Relaxed structures from a DFT study of these cases:
- an In vacancy with added 2 H near the interface of amorphous Al2O3 on amorphous In3GaZn2O8
- an In vacancy near the interface of amorphous Al2O3 on amorphous In3GaZn2O8

They can include metastable forms and reference structures, such as a clean host or a free molecule. Learned potentials proposed many of the starting structures, and made any amorphous part.

A periodic cell (Al52Ga10H2In29O158Zn20, charge +3), relaxed in r2SCAN:
271
Lattice="11 0 0 0 11 0 0 0 26.1985" pbc="T T T"
O 0.317 10.079 0.226
O 7.529 9.501 0.253
In 8.233 3.553 0.409
O 5.526 7.167 0.611
In 2.551 3.772 0.656
Zn 6.94 0.269 0.818
Zn 3.59 0.365 0.782
O 9.214 5.206 1.043
Ga 5.72 5.289 1.066
In 3.46 7.475 1.128
In 9.39 9.13 1.065
O 5.976 3.232 1.169
O 1.311 7.751 1.182
O 3.843 5.237 1.447
In 0.085 6.049 1.428
Zn 0.046 2.474 1.631
O 9.181 2.264 1.715
O 3.265 9.699 1.752
O 3.288 2.067 1.93
Zn 1.331 9.725 1.966
O 1.033 4.018 2.301
O 5.838 0.159 2.438
O 9.441 7.525 2.407
O 0.861 0.821 2.547
O 8.831 10.559 2.545
Zn 8.443 5.779 2.73
In 5.321 2.166 2.807
O 6.511 5.653 2.786
O 3.929 7.286 3.199
Zn 4.069 5.204 3.439
Ga 10.31 0.143 3.452
Ga 2.318 1.572 3.475
Zn 8.855 2.78 3.518
O 0.213 9.479 3.637
In 4.258 9.493 3.584
O 0.556 6.538 3.656
O 7.156 2.023 3.965
O 9.423 4.54 4.053
Ga 10.189 7.772 4.106
In 7.241 10.73 4.099
O 6.126 8.964 4.231
O 3.516 0.403 4.301
O 4.679 3.552 4.251
Zn 2.304 7.148 4.32
In 0.623 4.464 4.353
O 10.062 1.547 4.579
In 6.351 6.92 4.555
O 1.752 2.596 4.911
O 2.616 5.308 4.869
O 8.511 7.14 4.989
O 2.893 8.776 5.234
Zn 1.129 9.55 5.369
O 8.815 10.192 5.525
In 6.301 2.938 5.639
O 6.808 5.049 5.795
O 10.819 8.129 5.922
O 6.304 0.519 5.953
Zn 4.272 0.549 6.057
In 8.926 5.057 6.065
In 3.148 3.877 6.187
O 5.019 6.971 6.195
In 9.151 1.06 6.387
O 0.077 4.834 6.393
Zn 1.143 1.595 6.518
O 4.541 2.394 6.674
O 8.11 2.964 6.787
In 8.831 8.427 6.758
O 1.175 10.674 6.895
Zn 0.36 6.595 7.074
In 3.827 8.323 7.109
Zn 5.721 5.596 7.326
O 10.564 1.934 7.57
O 2.13 2.807 7.744
O 9.314 6.479 7.673
O 4.28 10.363 7.699
O 1.759 7.786 7.923
O 7.111 8.764 7.855
In 6.415 10.764 7.903
O 4.153 4.717 8.138
Ga 0.925 9.477 8.232
O 8.381 0.443 8.335
In 4.051 2.613 8.733
In 7.973 2.506 8.834
O 10.175 9.206 8.863
O 6.017 1.731 9.006
In 0.383 3.142 8.992
O 6.552 5.741 9.111
Zn 8.591 5.613 9.237
O 4.351 8.035 9.22
In 6.532 7.858 9.629
O 9.35 3.873 9.669
Zn 2.265 7.451 9.845
O 1.785 9.758 9.874
In 3.921 10.079 9.92
O 3.341 1.154 10.114
O 6.13 10.01 10.123
In 9.422 10.989 10.078
In 4.656 5.391 10.173
O 10.793 1.485 10.384
O 1.834 3.63 10.396
O 8.508 7.209 10.45
Ga 10.16 8.029 10.361
Zn 1.461 0.615 10.481
O 0.493 6.858 10.613
O 4.68 3.376 10.765
H 6.623 10.527 10.773
O 8.006 1.538 10.9
Zn 6.048 1.978 11.04
O 3.098 6.305 11.105
Ga 3.045 2.635 11.534
O 6.041 6.687 11.518
O 9.938 9.524 11.548
In 9.32 2.867 11.829
In 1.464 5.233 11.812
O 3.754 9.688 12.036
Zn 8.036 6.317 12.155
O 2.021 1.11 12.337
O 10.857 4.022 12.456
O 7.971 4.45 12.528
O 5.365 7.469 12.52
O 5.405 1.258 12.721
O 6.227 8.598 12.716
O 2.828 3.863 12.885
Zn 5.264 10.361 13.01
In 2.12 9.866 13.117
O 10.024 1.377 13.328
Ga 9.902 8.995 13.311
O 8.709 7.586 13.498
Ga 0.823 1.518 13.648
O 0.675 8.44 13.679
O 1.006 5.695 14.052
Ga 5.918 2.109 14.248
O 5.713 3.944 14.25
Al 7.581 4.239 14.244
Al 10.997 4.276 14.178
Zn 3.849 4.416 14.308
O 7.724 2.439 14.515
In 7.151 8.442 14.649
O 1.317 10.981 14.624
O 0.917 2.909 14.79
O 9.38 9.928 14.839
O 6.136 10.313 14.775
Al 0.746 7.155 14.916
O 9.435 4.561 14.95
In 9.172 1.113 15.253
O 7.293 5.787 15.28
H 4.088 9.756 15.366
O 3.232 9.289 15.451
O 4.036 5.829 15.774
O 10.218 7.288 15.83
O 5.242 1.576 15.938
Al 8.981 5.993 15.93
O 5.58 7.691 15.973
Al 3.702 7.593 16.148
O 1.973 7.016 16.152
O 3.014 3.58 16.278
Al 5.786 5.83 16.322
Al 9.757 8.977 16.337
Al 1.834 10.538 16.275
Al 6.145 0.083 16.364
Al 1.24 2.678 16.567
Al 2.302 5.225 16.645
O 8.07 8.458 16.641
O 10.399 2.08 16.736
O 7.835 0.394 16.791
O 2.108 1.161 16.845
O 0.323 9.701 16.897
Al 4.527 2.895 16.96
O 0.618 4.394 16.956
O 5.738 4.202 17.167
Al 9.762 3.604 17.417
O 5.441 9.834 17.403
O 8.863 5.172 17.483
Al 6.534 8.266 17.533
O 8.03 2.897 17.84
O 6.596 6.418 17.945
O 3.846 7.768 17.949
Al 7.25 4.477 18.114
O 2.61 10.203 18.054
Al 7.913 1.24 18.363
O 2.512 5.363 18.399
O 4.207 2.072 18.456
Al 4.103 9.429 18.468
Al 2.542 1.165 18.701
O 1.427 2.637 18.698
Al 0.83 9.64 18.658
Al 2.68 6.969 19.039
O 6.452 0.607 19.143
Al 1.101 4.422 19.117
O 10.211 3.537 19.183
O 1.325 8.04 19.177
O 10.141 9.139 19.238
O 6.796 8.563 19.267
O 9.342 0.895 19.352
O 0.024 5.804 19.437
O 0.862 0.26 19.472
Al 10.89 1.876 19.493
Al 7.189 6.817 19.714
O 7.496 4.791 19.858
Al 10.64 7.483 19.925
Al 5.078 1.573 19.975
Al 9.421 5.082 19.981
O 8.906 6.856 20.032
O 4.511 9.374 20.197
Al 6.361 10.005 20.348
Al 9.445 10.371 20.269
O 3.359 0.868 20.352
O 3.414 6.796 20.605
O 1.827 4.34 20.89
O 5.905 6.412 20.883
O 5.912 2.865 20.965
O 7.954 10.251 21.094
O 0.46 1.935 21.212
O 5.554 0.402 21.388
Al 6.1 4.66 21.352
Al 4.818 7.768 21.391
Al 0.952 0.227 21.459
O 2.058 9.854 21.523
Al 3.776 10.508 21.52
O 9.827 4.669 21.642
O 0.13 7.469 21.631
Al 2.916 5.513 21.697
O 10.414 10.431 21.709
O 6.162 8.819 21.985
Al 1.342 3.124 22.093
O 4.337 4.585 22.222
Al 6.497 1.708 22.327
Al 1.674 8.196 22.412
Al 0.08 5.798 22.552
O 3.588 8.337 22.612
O 8.156 2.322 22.703
Al 7.539 9.613 22.698
O 7.16 4.883 22.836
O 1.853 6.337 22.831
O 2.734 2.432 22.996
Al 8.798 4.131 22.994
O 0.615 4.074 23.338
O 3.956 10.955 23.308
O 0.987 0.455 23.401
Al 10.441 10.047 23.427
Al 4.112 3.409 23.53
O 8.97 8.938 23.484
O 6.994 0.117 23.58
O 5.561 2.41 23.697
O 9.771 5.91 23.775
Al 2.611 0.884 23.889
O 0.726 8.849 23.872
O 4.981 6.493 24
Al 6.512 5.793 24.238
Al 4.099 7.94 24.241
Al 8.534 1.551 24.284
Al 9.206 7.408 24.432
Al 5.38 10.835 24.377
O 9.818 0.356 24.576
O 9.323 3.383 24.617
O 5.336 9.129 24.842
O 7.509 7.148 24.852
Al 0.053 3.866 24.977
O 3.972 3.407 25.309
Al 0.497 0.623 25.4
O 2.772 8.045 25.37
O 2.311 0.611 25.561
Al 5.66 2.618 25.605
O 6.541 4.63 25.575
Al 0.983 8.421 25.637
O 7.434 1.817 25.668
O 10.236 7.773 25.808
Al 6.503 8.238 25.844
O 5.158 0.799 25.854
O 0.448 2.353 25.875
O 0.991 4.975 25.981

A periodic cell (Al52Ga10H2In29O158Zn20, charge +3), relaxed in r2SCAN:
271
Lattice="11 0 0 0 11 0 0 0 26.1985" pbc="T T T"
O 7.531 9.516 0.243
O 0.308 10.089 0.233
In 8.219 3.568 0.423
O 5.51 7.176 0.592
In 2.542 3.771 0.671
Zn 3.591 0.369 0.789
Zn 6.97 0.284 0.851
O 9.206 5.222 1.037
Ga 5.706 5.298 1.07
In 3.447 7.484 1.128
In 9.383 9.136 1.072
O 5.971 3.236 1.177
O 1.3 7.761 1.177
O 3.832 5.244 1.447
In 0.077 6.055 1.436
O 9.159 2.274 1.727
Zn 0.026 2.467 1.659
O 3.249 9.707 1.756
O 3.272 2.065 1.939
Zn 1.315 9.734 1.983
O 1.016 4.018 2.302
O 5.838 0.171 2.44
O 9.421 7.532 2.405
O 8.806 10.572 2.543
O 0.84 0.82 2.577
Zn 8.43 5.784 2.734
In 5.306 2.171 2.821
O 6.497 5.668 2.781
O 3.901 7.289 3.196
Zn 4.049 5.214 3.446
Ga 10.277 0.135 3.486
Ga 2.311 1.564 3.495
Zn 8.824 2.771 3.538
O 0.526 6.537 3.646
O 0.189 9.475 3.64
In 4.225 9.486 3.599
O 7.124 2.018 4
O 9.394 4.538 4.049
Ga 10.16 7.773 4.112
In 7.211 10.732 4.133
O 6.096 8.968 4.243
O 3.541 0.416 4.306
O 4.665 3.566 4.255
Zn 2.27 7.147 4.318
In 0.595 4.461 4.352
O 10.027 1.546 4.603
In 6.329 6.92 4.564
O 1.731 2.591 4.923
O 2.584 5.306 4.862
O 8.483 7.137 4.986
O 2.846 8.777 5.228
Zn 1.085 9.55 5.391
O 8.821 10.181 5.504
In 6.271 2.946 5.671
O 6.784 5.06 5.809
O 10.782 8.122 5.923
O 6.342 0.514 6.043
Zn 4.306 0.513 6.072
In 8.904 5.054 6.069
In 3.117 3.882 6.188
O 4.954 6.947 6.166
In 9.09 1.047 6.407
O 0.051 4.84 6.379
Zn 1.101 1.606 6.531
O 4.493 2.38 6.66
O 8.086 2.987 6.8
In 8.795 8.425 6.767
O 1.123 10.681 6.912
Zn 0.328 6.59 7.084
In 3.77 8.288 7.11
Zn 5.714 5.647 7.346
O 10.514 1.968 7.559
O 9.294 6.476 7.68
O 4.24 10.316 7.677
O 2.092 2.832 7.772
O 1.706 7.772 7.928
O 7.08 8.733 7.862
In 6.384 10.734 8.031
O 4.142 4.712 8.131
Ga 0.889 9.468 8.242
O 8.358 0.46 8.365
In 4.036 2.617 8.718
In 7.979 2.535 8.843
O 10.137 9.225 8.876
O 6.001 1.788 8.992
In 0.353 3.114 9.015
O 6.51 5.811 9.132
Zn 8.523 5.655 9.242
O 4.247 7.919 9.223
O 9.353 3.922 9.695
In 6.461 7.963 9.713
Zn 2.279 7.474 9.888
O 1.792 9.716 9.871
In 3.942 10.056 9.9
O 3.278 1.147 10.075
In 4.609 5.407 10.153
O 6.051 10.04 10.172
In 9.298 10.997 10.154
O 10.761 1.452 10.391
Ga 10.113 8.053 10.35
Zn 1.406 0.537 10.47
O 1.757 3.622 10.49
O 8.465 7.243 10.476
O 0.457 6.887 10.605
O 4.606 3.369 10.794
O 7.998 1.62 10.9
Zn 6 1.82 10.976
O 3.037 6.236 11.187
Ga 3.013 2.559 11.465
O 5.98 6.613 11.546
O 9.94 9.534 11.569
In 9.311 2.92 11.824
In 1.309 5.283 11.768
O 3.765 9.624 12.008
Zn 7.998 6.35 12.163
O 1.997 1.087 12.324
O 10.864 3.997 12.556
O 8.028 4.496 12.568
O 5.329 7.35 12.599
O 5.361 1.229 12.689
Zn 5.427 10.31 12.736
O 6.196 8.467 12.782
O 2.897 3.706 13.04
In 2.189 9.814 13.137
O 9.964 1.352 13.322
Ga 9.931 8.976 13.315
O 8.73 7.581 13.527
Ga 0.742 1.393 13.611
H 2.249 3.327 13.693
O 0.702 8.402 13.66
O 1.063 5.655 14.052
Ga 5.922 2.077 14.191
O 5.768 3.927 14.176
Zn 4.037 4.616 14.25
Al 7.609 4.228 14.259
Al 0.021 4.256 14.292
O 7.72 2.423 14.508
O 1.309 10.921 14.613
O 1.057 2.847 14.679
In 7.191 8.484 14.663
O 6.184 10.343 14.709
Al 0.782 7.132 14.9
O 9.411 9.91 14.851
O 9.438 4.518 15.025
In 9.142 1.087 15.252
O 7.311 5.775 15.297
H 4.124 9.765 15.28
O 3.275 9.298 15.423
O 4.096 5.857 15.754
O 10.265 7.268 15.828
O 5.253 1.588 15.905
Al 8.988 6.012 15.949
O 5.623 7.715 15.992
O 2.023 7.023 16.123
Al 3.745 7.618 16.141
Al 6.149 0.085 16.311
O 3.042 3.599 16.268
Al 9.806 8.957 16.339
Al 1.863 10.529 16.268
Al 5.834 5.866 16.359
Al 1.299 2.678 16.517
O 10.446 2.099 16.648
Al 2.302 5.228 16.616
O 0.618 4.408 16.719
O 8.124 8.428 16.655
O 7.832 0.382 16.789
O 2.146 1.158 16.817
Al 4.553 2.904 16.938
O 0.358 9.692 16.899
O 5.766 4.215 17.161
Al 9.796 3.625 17.338
O 5.468 9.85 17.389
O 8.893 5.194 17.508
Al 6.577 8.291 17.54
O 8.069 2.898 17.795
O 3.864 7.77 17.944
O 6.621 6.434 17.959
O 2.637 10.204 18.041
Al 7.283 4.468 18.113
Al 7.92 1.248 18.35
O 4.233 2.085 18.439
O 2.478 5.365 18.374
Al 4.132 9.435 18.459
O 1.453 2.673 18.639
Al 2.569 1.18 18.679
Al 0.858 9.65 18.66
Al 2.693 6.969 19.03
O 6.471 0.625 19.149
O 10.255 3.553 19.121
Al 1.141 4.418 19.201
O 1.343 8.045 19.171
O 10.166 9.154 19.238
O 9.363 0.905 19.323
O 6.82 8.58 19.271
O 0.891 0.288 19.436
O 0.057 5.805 19.446
Al 10.911 1.886 19.453
Al 7.208 6.827 19.716
O 7.519 4.785 19.854
Al 10.659 7.493 19.921
Al 5.094 1.587 19.97
Al 9.439 5.085 19.953
O 8.929 6.861 20.012
O 4.525 9.384 20.189
O 3.372 0.886 20.335
Al 9.452 10.386 20.259
Al 6.371 10.02 20.353
O 3.433 6.785 20.595
O 1.86 4.335 20.914
O 5.924 6.417 20.88
O 5.923 2.874 20.967
O 7.965 10.273 21.094
O 0.482 1.961 21.173
Al 0.967 0.25 21.448
O 5.558 0.412 21.385
Al 6.113 4.665 21.36
Al 4.832 7.772 21.396
O 2.065 9.869 21.499
Al 3.785 10.524 21.51
O 9.844 4.671 21.62
O 0.138 7.486 21.627
Al 2.938 5.527 21.718
O 10.427 10.456 21.692
O 6.176 8.831 21.976
Al 1.343 3.123 22.115
O 4.352 4.589 22.232
Al 6.507 1.714 22.336
Al 1.678 8.217 22.41
Al 0.081 5.812 22.548
O 3.588 8.346 22.601
O 8.165 2.338 22.705
Al 7.545 9.631 22.698
O 7.169 4.896 22.838
O 1.853 6.347 22.828
O 2.741 2.443 23.004
Al 8.813 4.157 22.992
O 0.606 4.081 23.345
O 3.959 10.964 23.301
O 0.995 0.484 23.368
Al 10.449 10.073 23.415
Al 4.12 3.415 23.542
O 8.981 8.959 23.473
O 6.99 0.129 23.573
O 5.566 2.416 23.702
O 9.755 5.928 23.748
Al 2.614 0.889 23.89
O 0.735 8.878 23.866
O 4.988 6.515 23.963
Al 6.511 5.807 24.239
Al 4.098 7.954 24.238
Al 8.551 1.585 24.293
Al 9.201 7.426 24.424
Al 5.382 10.849 24.381
O 9.832 0.38 24.567
O 9.325 3.401 24.622
O 7.505 7.166 24.845
O 5.334 9.141 24.836
Al 0.056 3.868 24.993
O 3.968 3.411 25.317
Al 0.494 0.631 25.422
O 2.767 8.051 25.363
O 2.305 0.605 25.557
Al 5.656 2.618 25.617
O 6.529 4.645 25.578
Al 0.978 8.435 25.637
O 7.438 1.827 25.67
O 10.234 7.789 25.795
Al 6.5 8.253 25.845
O 5.153 0.808 25.856
O 0.446 2.358 25.895
O 0.99 4.984 25.985

A periodic cell (Al52Ga10H2In29O158Zn20, charge +2, net moment 1 μB), relaxed in r2SCAN:
271
Lattice="11 0 0 0 11 0 0 0 26.1985" pbc="T T T"
O 7.517 9.49 0.245
O 0.314 10.077 0.207
In 8.24 3.53 0.385
In 2.539 3.764 0.65
O 5.54 7.162 0.64
Zn 6.92 0.253 0.824
Zn 3.58 0.367 0.778
O 9.204 5.194 1.025
Ga 5.715 5.271 1.06
In 3.463 7.474 1.111
In 9.383 9.14 1.052
O 5.954 3.21 1.172
O 1.313 7.75 1.168
O 3.836 5.232 1.44
In 0.067 6.057 1.391
Zn 0.034 2.448 1.622
O 9.166 2.258 1.719
O 3.256 9.7 1.744
O 3.276 2.059 1.942
Zn 1.32 9.731 1.951
O 1.022 3.998 2.281
O 5.827 0.157 2.446
O 9.421 7.522 2.382
O 8.818 10.559 2.541
O 0.847 0.808 2.561
Zn 8.436 5.765 2.713
In 5.304 2.164 2.821
O 6.502 5.63 2.788
O 3.924 7.294 3.186
Zn 4.071 5.213 3.429
Ga 10.289 0.127 3.474
Ga 2.307 1.554 3.486
Zn 8.834 2.767 3.521
O 0.544 6.536 3.612
O 0.205 9.467 3.62
In 4.25 9.492 3.575
O 7.132 2.013 3.983
O 9.411 4.531 4.031
Ga 10.18 7.766 4.076
In 7.231 10.736 4.118
O 6.122 8.968 4.219
O 3.528 0.401 4.308
O 4.678 3.565 4.268
In 0.616 4.469 4.319
Zn 2.284 7.152 4.285
In 6.353 6.923 4.531
O 10.055 1.551 4.585
O 2.607 5.314 4.836
O 1.738 2.598 4.909
O 8.506 7.135 4.96
O 2.861 8.773 5.222
Zn 1.107 9.556 5.37
O 8.851 10.198 5.483
In 6.292 2.923 5.671
O 6.82 5.051 5.801
O 10.805 8.123 5.893
O 6.338 0.5 6.016
Zn 4.308 0.481 6.069
In 3.153 3.862 6.134
In 8.939 5.039 6.053
O 5.02 6.978 6.165
O 0.078 4.878 6.339
In 9.173 1.046 6.405
Zn 1.101 1.668 6.554
O 4.508 2.347 6.646
In 8.829 8.424 6.716
O 8.112 2.968 6.765
O 1.055 10.729 6.866
Zn 0.354 6.614 7.066
In 3.784 8.272 7.099
Zn 5.805 5.678 7.324
O 10.514 2.075 7.583
O 9.291 6.476 7.663
O 4.273 10.275 7.68
O 2.122 2.862 7.762
O 7.117 8.753 7.79
O 1.717 7.825 7.916
O 4.192 4.725 8.003
In 6.433 10.764 8.001
Ga 0.921 9.545 8.23
O 8.426 0.443 8.344
In 4.062 2.615 8.696
In 8.076 2.527 8.819
O 10.199 9.233 8.899
O 6.071 1.825 8.957
In 0.416 3.151 9.083
O 6.499 5.892 9.208
O 4.271 7.799 9.223
Zn 8.576 5.652 9.25
In 6.541 8.008 9.633
O 9.367 3.936 9.703
O 1.868 9.763 9.841
In 4.504 5.498 9.938
Zn 2.245 7.697 9.912
In 4.01 10.135 9.928
O 3.406 1.174 10.048
In 9.422 0.034 10.139
O 6.102 10.03 10.1
O 10.911 1.444 10.362
O 1.86 3.947 10.371
Ga 10.18 8.099 10.403
O 8.549 7.226 10.475
Zn 1.599 0.586 10.652
O 4.64 3.515 10.675
O 0.562 6.964 10.679
O 8.046 1.596 10.865
Zn 6.007 1.861 10.92
O 3.157 6.478 11.28
Ga 3.044 2.921 11.556
O 9.977 9.574 11.579
O 6.243 7.287 11.847
In 9.266 2.859 11.917
In 1.326 5.358 11.91
O 3.769 9.758 12.043
H 3.503 6.852 12.116
Zn 8.25 6.345 12.203
O 2.131 1.478 12.294
O 10.828 3.982 12.472
O 7.998 4.54 12.569
O 5.408 1.377 12.652
O 6.056 8.261 12.724
O 2.888 4.207 12.868
Zn 5.312 10.477 12.884
O 10.068 1.339 13.315
O 8.72 7.736 13.447
Ga 10.006 9.108 13.362
Ga 0.902 1.448 13.617
H 4.484 7.668 13.61
In 2.498 9.393 13.582
O 0.662 8.362 13.755
O 3.592 7.447 13.914
O 0.833 5.696 14.029
Ga 5.917 2.193 14.186
O 5.742 4.024 14.247
Al 10.968 4.202 14.21
Al 7.597 4.28 14.279
Zn 3.922 4.681 14.297
O 7.747 2.46 14.41
O 1.38 10.919 14.51
O 6.267 10.279 14.569
In 7.215 8.408 14.7
O 0.934 2.865 14.775
O 9.42 9.946 14.901
O 9.426 4.512 15.022
Al 0.695 7.099 14.998
In 9.169 1.111 15.231
O 7.332 5.802 15.337
O 3.083 9.329 15.641
O 5.238 1.559 15.828
O 4.068 5.769 15.935
O 10.171 7.269 15.904
Al 3.66 7.62 15.923
O 5.623 7.673 15.95
Al 8.997 5.942 16.029
Al 6.098 0.019 16.19
O 1.948 6.875 16.167
Al 1.861 10.5 16.226
O 3.003 3.523 16.311
Al 5.798 5.835 16.402
Al 9.768 8.985 16.404
Al 1.253 2.641 16.552
O 7.76 0.406 16.71
O 10.393 2.046 16.716
Al 2.368 5.174 16.699
O 8.071 8.504 16.693
O 2.082 1.118 16.838
Al 4.537 2.847 16.924
O 0.331 9.707 16.916
O 0.618 4.337 17.001
O 5.768 4.148 17.178
Al 9.776 3.549 17.442
O 5.478 9.845 17.357
Al 6.512 8.274 17.53
O 8.871 5.121 17.566
O 8.039 2.846 17.842
O 3.853 7.76 17.868
O 6.606 6.404 17.969
Al 7.251 4.405 18.149
O 2.607 10.242 18.174
Al 7.885 1.177 18.317
O 4.228 2.001 18.415
O 2.527 5.318 18.446
Al 4.103 9.415 18.377
Al 2.548 1.12 18.688
O 1.423 2.581 18.729
Al 0.854 9.625 18.662
Al 2.708 6.968 18.97
Al 1.1 4.38 19.11
O 6.459 0.579 19.17
O 10.203 3.487 19.209
O 1.323 8.004 19.154
O 10.139 9.099 19.219
O 9.324 0.847 19.313
O 6.786 8.551 19.267
O 0.017 5.761 19.439
O 0.81 0.216 19.527
Al 10.88 1.833 19.511
Al 7.188 6.813 19.71
O 7.48 4.753 19.883
Al 10.649 7.449 19.903
Al 5.07 1.555 19.959
Al 9.415 5.053 19.971
O 8.904 6.828 20.025
O 4.51 9.38 20.154
Al 6.358 10.007 20.326
Al 9.452 10.337 20.25
O 3.344 0.899 20.376
O 3.416 6.792 20.562
O 1.823 4.312 20.891
O 5.907 6.411 20.886
O 5.884 2.858 20.956
O 7.957 10.22 21.084
O 0.433 1.909 21.243
Al 6.094 4.656 21.343
Al 4.803 7.783 21.327
O 5.546 0.393 21.395
Al 0.939 0.199 21.456
O 2.064 9.84 21.537
Al 3.774 10.514 21.49
O 9.807 4.655 21.645
O 0.126 7.45 21.616
Al 2.913 5.508 21.654
O 10.402 10.398 21.712
O 6.14 8.816 21.982
Al 1.342 3.101 22.089
O 4.331 4.588 22.218
Al 6.467 1.712 22.307
Al 1.674 8.17 22.395
Al 0.076 5.776 22.539
O 3.59 8.282 22.596
O 8.133 2.294 22.691
Al 7.531 9.59 22.68
O 7.149 4.862 22.839
O 1.852 6.314 22.806
O 2.732 2.417 23.003
Al 8.779 4.085 22.976
O 0.611 4.054 23.33
O 3.952 10.926 23.302
O 0.979 0.429 23.421
Al 10.426 10.013 23.424
Al 4.101 3.412 23.528
O 8.954 8.91 23.483
O 7.002 0.097 23.588
O 5.55 2.405 23.695
O 9.796 5.899 23.788
Al 2.613 0.864 23.884
O 0.716 8.819 23.862
O 4.964 6.439 24.089
Al 6.512 5.765 24.247
Al 4.098 7.906 24.225
Al 8.48 1.481 24.262
Al 9.207 7.387 24.432
Al 5.375 10.804 24.368
O 9.797 0.328 24.564
O 9.304 3.367 24.602
O 5.336 9.099 24.831
O 7.511 7.12 24.856
Al 0.032 3.861 24.961
O 3.965 3.398 25.311
Al 0.487 0.62 25.366
O 2.773 8.045 25.358
O 2.306 0.624 25.561
Al 5.647 2.598 25.605
O 6.548 4.604 25.585
Al 0.983 8.416 25.625
O 7.42 1.794 25.668
O 5.148 0.775 25.843
O 10.232 7.767 25.811
Al 6.501 8.214 25.839
O 0.42 2.344 25.865
O 0.98 4.965 25.967
